Relaxed crystal structures

Sc2TaC2 (C2/c), relaxed in r2SCAN:
{"group": "C2/c", "cell": {"a": 5.586, "b": 9.772, "c": 5.602, "beta": 107.76}, "sites": [["Sc", "4e", 0, 0.0806, 0.25], ["Sc", "4e", 0, 0.7582, 0.25], ["Ta", "4e", 0, 0.4415, 0.25], ["C", "8f", 0.233, 0.4208, 0.9979]]}

Sc2TaC2 (P-3m1), relaxed in r2SCAN:
{"group": "P-3m1", "cell": {"a": 3.223, "c": 8.017}, "sites": [["Ta", "1a", 0, 0, 0], ["C", "2d", "1/3", "2/3", 0.1591], ["Sc", "2d", "1/3", "2/3", 0.6854]]}

Sc2TaC2 (P3m1), relaxed in r2SCAN:
{"group": "P3m1", "cell": {"a": 3.269, "c": 7.909}, "sites": [["Sc", "1a", 0, 0, 0], ["C", "1b", "1/3", "2/3", 0.2035], ["Ta", "1c", "2/3", "1/3", 0.3221], ["Sc", "1b", "1/3", "2/3", 0.6859], ["C", "1c", "2/3", "1/3", 0.832]]}

Sc5ZrC4 (C2/m), relaxed in r2SCAN:
{"group": "C2/m", "cell": {"a": 14.475, "b": 3.331, "c": 6.69, "beta": 102.89}, "sites": [["Sc", "2a", 0, 0, 0], ["Sc", "4i", 0.3326, 0, 0.6434], ["Sc", "4i", 0.341, 0, 0.1918], ["Zr", "2c", 0, 0, 0.5], ["C", "4i", 0.1679, 0, 0.5884], ["C", "4i", 0.4995, 0, 0.7548]]}

Sc3SiC (P4/mbm), relaxed in r2SCAN:
{"group": "P4/mbm", "cell": {"a": 6.243, "c": 4.43}, "sites": [["Sc", "2a", 0, 0, 0], ["Sc", "4h", 0.2305, 0.7305, 0.5], ["Si", "2d", 0, 0.5, 0], ["C", "2b", 0, 0, 0.5]]}
